Relaxed structures from a DFT study of AlEt3 adsorbed on β-Si3N4(0001) with 6.0 NH2 and 6.0 NH per nm²

They can include metastable forms and reference structures, such as a clean host or a free molecule. Learned potentials proposed many of the starting structures, and made any amorphous part.

A slab (AlC6H60N69Si45), relaxed in r2SCAN+rVV10 with the first 60 atoms held:
181
Lattice="13.1581 0 0 -6.5791 11.3953 0 0 0 30" pbc="T T F"
H 10.907 0.976 5
H 6.859 1.361 5
H 1.971 1.461 5
H 4.328 4.775 5
H 0.28 5.159 5
H 8.55 5.26 5
H -2.251 8.573 5
H 6.859 8.957 5
H 1.971 9.058 5
H 4.546 1.866 5.36
H -0.657 2.727 5.36
H 9.268 3.005 5.359
H -2.033 5.664 5.36
H 5.922 6.525 5.36
H 2.689 6.803 5.359
H 4.546 9.463 5.36
H -0.657 10.323 5.36
H -3.89 10.602 5.359
N 8.772 0 6.197
Si 10.487 0.212 6.197
Si 7.731 1.379 6.197
Si 1.52 2.207 6.197
N -0.203 2.392 6.197
N 4.609 2.426 6.197
N 8.752 2.779 6.197
N 2.193 3.798 6.197
Si 3.908 4.011 6.197
Si 1.152 5.177 6.197
Si 8.099 6.006 6.197
N -1.97 6.225 6.197
N 6.376 6.191 6.197
N 2.173 6.577 6.197
N -4.386 7.597 6.197
Si -2.672 7.809 6.197
Si 7.731 8.975 6.197
Si 1.52 9.804 6.197
N -0.203 9.989 6.197
N 4.609 10.023 6.197
N -4.406 10.375 6.197
N 4.386 0 7.649
N 10.985 1.02 7.649
N 1.97 1.372 7.649
N 6.782 1.406 7.649
Si 5.059 1.591 7.649
Si -1.152 2.42 7.649
Si 9.251 3.586 7.649
N -2.193 3.799 7.649
N 4.406 4.818 7.649
N 0.203 5.205 7.649
N 8.549 5.171 7.649
Si -1.52 5.389 7.649
Si 5.427 6.218 7.649
Si 2.672 7.384 7.649
N 4.386 7.597 7.649
N -2.173 8.617 7.649
N 1.97 8.969 7.649
N 6.782 9.003 7.649
Si 5.059 9.188 7.649
Si -1.152 10.017 7.649
Si -3.908 11.183 7.649
N 8.773 0 9.127
Si 10.494 0.201 9.101
Si 7.739 1.389 9.103
Si 1.507 2.21 9.096
N -0.218 2.388 9.099
N 4.611 2.413 9.101
N 8.76 2.792 9.096
N 2.191 3.798 9.125
Si 3.911 4.004 9.101
Si 1.159 5.191 9.103
Si 8.085 6.007 9.102
N -1.96 6.209 9.097
N 6.36 6.191 9.093
N 2.18 6.592 9.096
N -4.386 7.598 9.128
Si -2.665 7.794 9.101
Si 7.736 8.986 9.102
Si 1.508 9.805 9.102
N -0.217 9.988 9.094
N 4.617 10.011 9.095
N -4.4 10.389 9.093
N 4.395 4.816 10.548
Si -3.906 11.194 10.549
N 10.989 1.002 10.555
N 1.963 1.379 10.553
N 6.797 1.408 10.561
Si 5.078 1.584 10.556
Si -1.16 2.402 10.564
Si 9.251 3.605 10.556
N 0.221 5.214 10.559
N 8.539 5.177 10.554
Si -1.497 5.384 10.56
Si 5.414 6.211 10.554
Si 2.666 7.402 10.56
N -2.17 8.596 10.555
N 1.949 8.974 10.556
N 6.794 9.023 10.556
Si 5.073 9.188 10.559
Si -1.163 9.998 10.552
N -2.19 11.39 10.646
N -2.186 3.795 10.655
N 4.385 7.602 10.65
N 4.576 2.466 11.933
N 8.748 2.737 11.939
N 6.43 6.223 11.928
N -1.999 6.252 11.943
N 2.165 6.536 11.945
N -0.159 10.007 11.937
N 4.561 10.056 11.94
N -4.392 10.316 11.94
Si 10.469 0.231 12.02
Si 7.736 1.368 12.019
Si 1.543 2.245 11.992
N -0.149 2.402 11.954
Si 3.915 4.041 12.026
Si 1.145 5.17 12.029
Si 8.123 6.008 12.019
Si -2.675 7.816 12.022
Si 7.722 8.952 12.019
Si 1.536 9.8 12.024
N 2.208 3.809 12.165
N -4.38 7.598 12.173
N 2.184 11.39 12.169
H 9.508 2.68 12.619
H -0.49 3.082 12.636
H -2.403 5.622 12.635
H 2.917 6.498 12.634
H 6.09 6.894 12.616
H 4.15 9.421 12.624
H -3.604 10.202 12.582
H -0.56 10.597 12.66
H 4.915 2.025 12.781
H 1.71 0.344 13.236
H 3.029 1.236 13.387
N 10.875 1.159 13.407
N 2.009 1.308 13.436
N 4.366 4.933 13.417
N 0.16 5.055 13.436
N 8.691 5.19 13.427
N -2.254 8.729 13.423
N 6.723 8.889 13.421
N 2.095 8.986 13.435
N 6.764 1.384 13.464
H 5.335 5.183 13.537
H 6.042 9.624 13.544
H 11.849 1.358 13.582
H 8.42 4.232 13.58
H -0.504 5.786 13.636
H 1.791 8.041 13.611
H -1.281 8.889 13.633
H 6.539 2.292 13.851
H 7.111 0.796 14.209
H 10.425 0.868 14.264
H 0.628 4.729 14.271
H 3.931 4.652 14.286
H 8.67 5.729 14.281
H -2.782 8.529 14.26
H 7.209 8.701 14.288
H 2.134 9.535 14.282
H 4.473 0.05 14.64
H -0.725 2.272 15.339
H 5.782 11.067 15.306
Al 1.796 1.549 15.436
H 3.875 3.061 15.492
H 2.45 4.089 15.533
H -4.283 10.402 15.465
C -2.328 11.303 15.706
C 2.869 3.152 15.929
C -0.11 1.64 15.992
H -1.8 10.389 16.005
C -3.837 11.268 15.982
C 12.375 0.279 16.217
H 4.729 0.739 16.235
H 11.337 0.356 16.567
H -0.102 2.183 16.948
H -4 11.068 17.049
H 6.338 11.091 16.966
C 3.004 3.27 17.455
H 3.629 4.11 17.775
H 3.442 2.363 17.883
H 2.028 3.399 17.93

A slab (AlC6H60N69Si45), relaxed in r2SCAN+rVV10 with the first 60 atoms held:
181
Lattice="13.1581 0 0 -6.5791 11.3953 0 0 0 30" pbc="T T F"
H 10.907 0.976 5
H 6.859 1.361 5
H 1.971 1.461 5
H 4.328 4.775 5
H 0.28 5.159 5
H 8.55 5.26 5
H -2.251 8.573 5
H 6.859 8.957 5
H 1.971 9.058 5
H 4.546 1.866 5.36
H -0.657 2.727 5.36
H 9.268 3.005 5.359
H -2.033 5.664 5.36
H 5.922 6.525 5.36
H 2.689 6.803 5.359
H 4.546 9.463 5.36
H -0.657 10.323 5.36
H -3.89 10.602 5.359
N 8.772 0 6.197
Si 10.487 0.212 6.197
Si 7.731 1.379 6.197
Si 1.52 2.207 6.197
N -0.203 2.392 6.197
N 4.609 2.426 6.197
N 8.752 2.779 6.197
N 2.193 3.798 6.197
Si 3.908 4.011 6.197
Si 1.152 5.177 6.197
Si 8.099 6.006 6.197
N -1.97 6.225 6.197
N 6.376 6.191 6.197
N 2.173 6.577 6.197
N -4.386 7.597 6.197
Si -2.672 7.809 6.197
Si 7.731 8.975 6.197
Si 1.52 9.804 6.197
N -0.203 9.989 6.197
N 4.609 10.023 6.197
N -4.406 10.375 6.197
N 4.386 0 7.649
N 10.985 1.02 7.649
N 1.97 1.372 7.649
N 6.782 1.406 7.649
Si 5.059 1.591 7.649
Si -1.152 2.42 7.649
Si 9.251 3.586 7.649
N -2.193 3.799 7.649
N 4.406 4.818 7.649
N 0.203 5.205 7.649
N 8.549 5.171 7.649
Si -1.52 5.389 7.649
Si 5.427 6.218 7.649
Si 2.672 7.384 7.649
N 4.386 7.597 7.649
N -2.173 8.617 7.649
N 1.97 8.969 7.649
N 6.782 9.003 7.649
Si 5.059 9.188 7.649
Si -1.152 10.017 7.649
Si -3.908 11.183 7.649
N 8.774 0 9.127
Si 10.494 0.201 9.101
Si 7.739 1.389 9.103
Si 1.507 2.21 9.096
N -0.218 2.388 9.099
N 4.611 2.413 9.101
N 8.76 2.792 9.096
N 2.191 3.798 9.125
Si 3.911 4.004 9.102
Si 1.159 5.19 9.103
Si 8.085 6.007 9.102
N -1.96 6.209 9.097
N 6.361 6.191 9.093
N 2.18 6.592 9.096
N -4.386 7.597 9.128
Si -2.665 7.794 9.101
Si 7.736 8.985 9.102
Si 1.508 9.805 9.102
N -0.217 9.988 9.094
N 4.617 10.011 9.095
N -4.4 10.389 9.093
N 4.395 4.816 10.548
Si -3.906 11.194 10.548
N 10.989 1.002 10.555
N 1.963 1.379 10.552
N 6.797 1.408 10.561
Si 5.078 1.584 10.555
Si -1.16 2.402 10.564
Si 9.251 3.604 10.555
N 0.221 5.214 10.559
N 8.539 5.177 10.554
Si -1.497 5.384 10.56
Si 5.415 6.211 10.554
Si 2.666 7.402 10.559
N -2.169 8.595 10.555
N 1.949 8.974 10.557
N 6.794 9.023 10.556
Si 5.073 9.188 10.559
Si -1.163 9.997 10.553
N -2.19 11.389 10.646
N -2.186 3.795 10.655
N 4.385 7.602 10.65
N 4.576 2.466 11.932
N 8.748 2.736 11.938
N 6.43 6.223 11.928
N -1.999 6.251 11.943
N 2.166 6.535 11.945
N -0.159 10.007 11.937
N 4.562 10.056 11.941
N -4.392 10.314 11.939
Si 10.469 0.231 12.02
Si 7.736 1.368 12.019
Si 1.544 2.244 11.992
N -0.149 2.401 11.954
Si 3.915 4.041 12.027
Si 1.145 5.17 12.029
Si 8.123 6.007 12.019
Si -2.675 7.816 12.022
Si 7.722 8.951 12.018
Si 1.536 9.8 12.024
N 2.208 3.809 12.165
N -4.38 7.598 12.172
N 2.184 11.39 12.17
H 9.508 2.679 12.618
H -0.49 3.08 12.637
H -2.403 5.621 12.635
H 2.917 6.498 12.634
H 6.09 6.894 12.617
H 4.15 9.422 12.625
H -3.604 10.2 12.581
H -0.56 10.597 12.66
H 4.915 2.025 12.781
H 1.714 0.341 13.231
H 3.032 1.235 13.381
N 10.875 1.16 13.408
N 2.012 1.306 13.434
N 4.366 4.93 13.419
N 0.16 5.055 13.436
N 8.691 5.19 13.427
N -2.255 8.728 13.422
N 6.724 8.888 13.421
N 2.095 8.986 13.435
N 6.763 1.384 13.463
H 5.335 5.182 13.538
H 6.043 9.624 13.545
H 11.848 1.358 13.585
H 8.42 4.231 13.58
H -0.504 5.788 13.636
H 1.792 8.041 13.611
H -1.283 8.891 13.635
H 6.538 2.293 13.85
H 7.111 0.798 14.21
H 10.422 0.87 14.264
H 3.935 4.644 14.288
H 0.628 4.729 14.272
H 8.669 5.728 14.281
H -2.785 8.531 14.259
H 7.211 8.699 14.287
H 2.133 9.534 14.282
H 4.487 0.038 14.649
H -0.713 2.262 15.348
H 5.778 11.063 15.3
Al 1.806 1.531 15.437
H -4.279 10.384 15.437
H 3.891 3.038 15.485
H 2.468 4.067 15.555
C -2.324 11.276 15.71
C 2.891 3.125 15.936
C -0.098 1.626 15.998
H -1.802 10.355 16.001
C -3.836 11.24 15.97
C 12.382 0.266 16.217
H 4.73 0.702 16.256
H 11.348 0.344 16.576
H -0.089 2.165 16.956
H -4.012 11.027 17.033
H 6.349 11.067 16.955
C 3.046 3.225 17.461
H 3.68 4.058 17.782
H 3.485 2.312 17.874
H 2.077 3.354 17.951

A slab (AlC6H60N69Si45), relaxed in r2SCAN+rVV10 with the first 60 atoms held:
181
Lattice="13.1581 0 0 -6.5791 11.3953 0 0 0 30" pbc="T T F"
H 10.907 0.976 5
H 6.859 1.361 5
H 1.971 1.461 5
H 4.328 4.775 5
H 0.28 5.159 5
H 8.55 5.26 5
H -2.251 8.573 5
H 6.859 8.957 5
H 1.971 9.058 5
H 4.546 1.866 5.36
H -0.657 2.727 5.36
H 9.268 3.005 5.359
H -2.033 5.664 5.36
H 5.922 6.525 5.36
H 2.689 6.803 5.359
H 4.546 9.463 5.36
H -0.657 10.323 5.36
H -3.89 10.602 5.359
N 8.772 0 6.197
Si 10.487 0.212 6.197
Si 7.731 1.379 6.197
Si 1.52 2.207 6.197
N -0.203 2.392 6.197
N 4.609 2.426 6.197
N 8.752 2.779 6.197
N 2.193 3.798 6.197
Si 3.908 4.011 6.197
Si 1.152 5.177 6.197
Si 8.099 6.006 6.197
N -1.97 6.225 6.197
N 6.376 6.191 6.197
N 2.173 6.577 6.197
N -4.386 7.597 6.197
Si -2.672 7.809 6.197
Si 7.731 8.975 6.197
Si 1.52 9.804 6.197
N -0.203 9.989 6.197
N 4.609 10.023 6.197
N -4.406 10.375 6.197
N 4.386 0 7.649
N 10.985 1.02 7.649
N 1.97 1.372 7.649
N 6.782 1.406 7.649
Si 5.059 1.591 7.649
Si -1.152 2.42 7.649
Si 9.251 3.586 7.649
N -2.193 3.799 7.649
N 4.406 4.818 7.649
N 0.203 5.205 7.649
N 8.549 5.171 7.649
Si -1.52 5.389 7.649
Si 5.427 6.218 7.649
Si 2.672 7.384 7.649
N 4.386 7.597 7.649
N -2.173 8.617 7.649
N 1.97 8.969 7.649
N 6.782 9.003 7.649
Si 5.059 9.188 7.649
Si -1.152 10.017 7.649
Si -3.908 11.183 7.649
N 8.773 0 9.127
Si 10.494 0.201 9.102
Si 7.739 1.389 9.103
Si 1.507 2.21 9.096
N -0.219 2.387 9.1
N 4.611 2.413 9.101
N 8.76 2.792 9.096
N 2.191 3.799 9.125
Si 3.911 4.004 9.101
Si 1.159 5.191 9.103
Si 8.086 6.007 9.102
N -1.961 6.208 9.097
N 6.361 6.192 9.093
N 2.179 6.592 9.095
N -4.386 7.597 9.128
Si -2.665 7.794 9.101
Si 7.737 8.986 9.102
Si 1.508 9.805 9.102
N -0.218 9.989 9.094
N 4.617 10.011 9.094
N -4.4 10.39 9.094
N 4.395 4.817 10.546
Si -3.907 11.196 10.549
N 10.987 1.001 10.557
N 1.964 1.381 10.552
N 6.796 1.408 10.56
Si 5.077 1.585 10.555
Si -1.161 2.401 10.566
Si 9.25 3.604 10.556
N 0.221 5.215 10.559
N 8.538 5.177 10.554
Si -1.498 5.383 10.561
Si 5.415 6.212 10.553
Si 2.666 7.402 10.558
N 4.386 7.602 10.648
N -2.171 8.597 10.554
N 1.949 8.974 10.556
N 6.795 9.023 10.556
Si 5.074 9.188 10.558
Si -1.163 9.998 10.552
N -2.19 11.39 10.647
N -2.187 3.794 10.657
N 4.576 2.469 11.931
N 8.746 2.735 11.94
N 6.43 6.226 11.927
N -2.001 6.253 11.942
N 2.167 6.537 11.944
N -0.16 10.006 11.937
N 4.563 10.054 11.939
N -4.394 10.319 11.941
Si 10.468 0.227 12.022
Si 7.733 1.366 12.019
Si 1.545 2.247 11.991
N -0.148 2.399 11.955
Si 3.915 4.044 12.025
Si 1.145 5.172 12.03
Si 8.123 6.01 12.019
Si -2.676 7.818 12.021
Si 7.721 8.956 12.02
Si 1.535 9.799 12.024
N 2.208 3.812 12.165
N -4.382 7.601 12.173
N 2.182 11.389 12.171
H 9.506 2.68 12.619
H -0.492 3.073 12.641
H -2.401 5.623 12.636
H 2.918 6.499 12.633
H 6.088 6.898 12.614
H 4.163 9.42 12.629
H -3.607 10.206 12.585
H -0.56 10.597 12.659
H 4.906 2.024 12.781
H 1.708 0.356 13.258
N 10.873 1.145 13.414
H 3.032 1.245 13.399
N 2.013 1.321 13.442
N 4.369 4.939 13.413
N 0.162 5.062 13.437
N 8.689 5.191 13.427
N -2.255 8.729 13.422
N 6.726 8.894 13.426
N 2.092 8.984 13.436
N 6.757 1.378 13.463
H 5.34 5.188 13.524
H 11.837 1.357 13.614
H 8.415 4.233 13.579
H -0.501 5.795 13.639
H 1.788 8.038 13.609
H -1.282 8.886 13.636
H 6.063 9.643 13.569
H 6.53 2.288 13.847
H 7.115 0.799 14.211
H 10.384 0.902 14.264
H 3.947 4.648 14.285
H 0.625 4.728 14.272
H 8.668 5.729 14.281
H -2.785 8.528 14.259
H 7.218 8.68 14.283
H 2.123 9.532 14.283
H -2.258 11.304 14.749
H -0.641 2.619 15.133
Al 1.754 1.615 15.432
H 3.919 2.981 15.382
H -4.53 10.438 15.518
H 2.578 4.093 15.604
H 12.431 0.987 15.761
C -0.166 1.928 15.843
C -2.521 11.196 15.809
C 2.971 3.117 15.925
C -4.038 11.275 16.039
H -2.073 10.25 16.138
H 4.581 0.6 16.342
H -4.248 11.104 17.102
C -0.357 2.495 17.26
C 3.281 3.176 17.43
H 0.105 3.481 17.356
H -1.41 2.607 17.539
H 4.024 3.938 17.69
H 3.664 2.219 17.794
H 0.107 1.858 18.019
H 2.384 3.392 18.014

A slab (AlC6H60N69Si45), relaxed in r2SCAN+rVV10 with the first 60 atoms held:
181
Lattice="13.1581 0 0 -6.5791 11.3953 0 0 0 30" pbc="T T F"
H 10.907 0.976 5
H 6.859 1.361 5
H 1.971 1.461 5
H 4.328 4.775 5
H 0.28 5.159 5
H 8.55 5.26 5
H -2.251 8.573 5
H 6.859 8.957 5
H 1.971 9.058 5
H 4.546 1.866 5.36
H -0.657 2.727 5.36
H 9.268 3.005 5.359
H -2.033 5.664 5.36
H 5.922 6.525 5.36
H 2.689 6.803 5.359
H 4.546 9.463 5.36
H -0.657 10.323 5.36
H -3.89 10.602 5.359
N 8.772 0 6.197
Si 10.487 0.212 6.197
Si 7.731 1.379 6.197
Si 1.52 2.207 6.197
N -0.203 2.392 6.197
N 4.609 2.426 6.197
N 8.752 2.779 6.197
N 2.193 3.798 6.197
Si 3.908 4.011 6.197
Si 1.152 5.177 6.197
Si 8.099 6.006 6.197
N -1.97 6.225 6.197
N 6.376 6.191 6.197
N 2.173 6.577 6.197
N -4.386 7.597 6.197
Si -2.672 7.809 6.197
Si 7.731 8.975 6.197
Si 1.52 9.804 6.197
N -0.203 9.989 6.197
N 4.609 10.023 6.197
N -4.406 10.375 6.197
N 4.386 0 7.649
N 10.985 1.02 7.649
N 1.97 1.372 7.649
N 6.782 1.406 7.649
Si 5.059 1.591 7.649
Si -1.152 2.42 7.649
Si 9.251 3.586 7.649
N -2.193 3.799 7.649
N 4.406 4.818 7.649
N 0.203 5.205 7.649
N 8.549 5.171 7.649
Si -1.52 5.389 7.649
Si 5.427 6.218 7.649
Si 2.672 7.384 7.649
N 4.386 7.597 7.649
N -2.173 8.617 7.649
N 1.97 8.969 7.649
N 6.782 9.003 7.649
Si 5.059 9.188 7.649
Si -1.152 10.017 7.649
Si -3.908 11.183 7.649
N 8.774 0 9.128
Si 10.494 0.201 9.102
Si 7.739 1.389 9.104
Si 1.507 2.21 9.097
N -0.218 2.387 9.099
N 4.611 2.413 9.101
N 8.761 2.792 9.096
N 2.191 3.799 9.125
Si 3.911 4.004 9.101
Si 1.159 5.191 9.102
Si 8.085 6.006 9.102
N -1.962 6.208 9.096
N 6.36 6.191 9.093
N 2.18 6.593 9.096
N -4.387 7.597 9.128
Si -2.666 7.794 9.101
Si 7.736 8.986 9.102
Si 1.508 9.805 9.102
N -0.217 9.988 9.094
N 4.617 10.011 9.094
N -4.401 10.39 9.093
N 4.394 4.818 10.548
Si -3.907 11.195 10.549
N 10.989 1.002 10.557
N 1.966 1.382 10.554
N 6.797 1.408 10.561
Si 5.077 1.583 10.555
Si -1.158 2.4 10.566
Si 9.252 3.604 10.556
N 0.22 5.215 10.556
N 8.539 5.176 10.553
Si -1.499 5.383 10.558
Si 5.414 6.212 10.554
Si 2.665 7.402 10.561
N -2.171 8.596 10.553
N 1.949 8.975 10.557
N 6.793 9.023 10.556
Si 5.072 9.188 10.559
Si -1.163 9.997 10.552
N -2.19 11.389 10.646
N -2.185 3.793 10.656
N 4.384 7.602 10.651
N 4.573 2.464 11.931
N 8.747 2.736 11.94
N 6.429 6.224 11.927
N -2.008 6.251 11.936
N 2.163 6.536 11.947
N -0.16 10.006 11.937
N 4.561 10.056 11.941
N -4.394 10.317 11.94
Si 10.469 0.231 12.022
Si 7.735 1.367 12.02
Si 1.549 2.247 11.995
N -0.145 2.399 11.957
Si 3.916 4.041 12.025
Si 1.14 5.171 12.028
Si 8.123 6.009 12.018
Si -2.678 7.817 12.019
Si 7.719 8.954 12.019
Si 1.536 9.8 12.025
N 2.208 3.814 12.172
N -4.383 7.6 12.172
N 2.184 11.39 12.171
H 9.507 2.679 12.619
H -0.486 3.082 12.636
H -2.413 5.621 12.627
H 2.913 6.501 12.636
H 6.09 6.895 12.615
H 4.151 9.421 12.626
H -3.607 10.203 12.583
H -0.565 10.587 12.663
H 4.933 2.037 12.777
H 1.728 0.353 13.251
H 3.058 1.235 13.349
N 10.876 1.159 13.41
N 2.041 1.316 13.436
N 4.385 4.922 13.416
N 0.13 5.057 13.416
N 8.691 5.192 13.426
N -2.254 8.724 13.42
N 6.72 8.889 13.422
N 2.093 8.987 13.437
N 6.761 1.389 13.464
H 5.357 5.169 13.525
H 6.043 9.627 13.549
H 11.848 1.361 13.587
H 8.421 4.233 13.58
H -0.538 5.789 13.595
H 1.786 8.043 13.617
H -1.283 8.882 13.637
H 6.553 2.299 13.857
H 7.095 0.791 14.208
H 10.421 0.871 14.266
H 0.569 4.732 14.266
H 3.957 4.652 14.289
H 8.672 5.73 14.281
H -2.792 8.54 14.255
H 7.21 8.698 14.286
H 2.135 9.537 14.283
H -2.052 11.356 14.707
H -0.598 2.355 15.284
H 2.261 4.859 15.275
H -4.312 10.336 15.322
H 5.82 11.153 15.336
Al 1.881 1.514 15.453
H 4.02 3.009 15.523
C -2.344 11.144 15.743
C -3.869 11.148 15.921
C -0.026 1.725 15.978
H -1.87 10.19 16.006
C 3.074 2.984 16.083
C 12.399 0.398 16.224
C 2.504 4.399 16.239
H 4.705 0.518 16.362
H 11.352 0.527 16.527
H 3.184 5.092 16.747
H 1.574 4.388 16.813
H -0.028 2.3 16.916
H -4.105 10.89 16.962
H 6.308 11.218 17.015
H 3.377 2.631 17.081

The free adsorbate (AlC6H15), relaxed in r2SCAN+rVV10:
22
AlC6H15
Al -0.243 0.188 -0.289
C -2.909 -1.137 -0.11
C -2.205 0.221 -0.219
H -3.998 -1.044 -0.075
H -2.669 -1.782 -0.959
H -2.603 -1.677 0.789
H -2.504 0.867 0.619
H -2.567 0.761 -1.105
C 2.223 -1.468 -0.505
C 0.706 -1.532 -0.284
H 2.713 -0.841 0.244
H 2.696 -2.453 -0.46
H 2.468 -1.038 -1.479
H 0.244 -2.193 -1.028
H 0.49 -2.028 0.673
C 1.284 2.142 1.195
C 0.787 1.859 -0.237
H 0.453 2.262 1.896
H 1.909 1.33 1.577
H 1.881 3.056 1.254
H 1.652 1.8 -0.908
H 0.192 2.708 -0.588
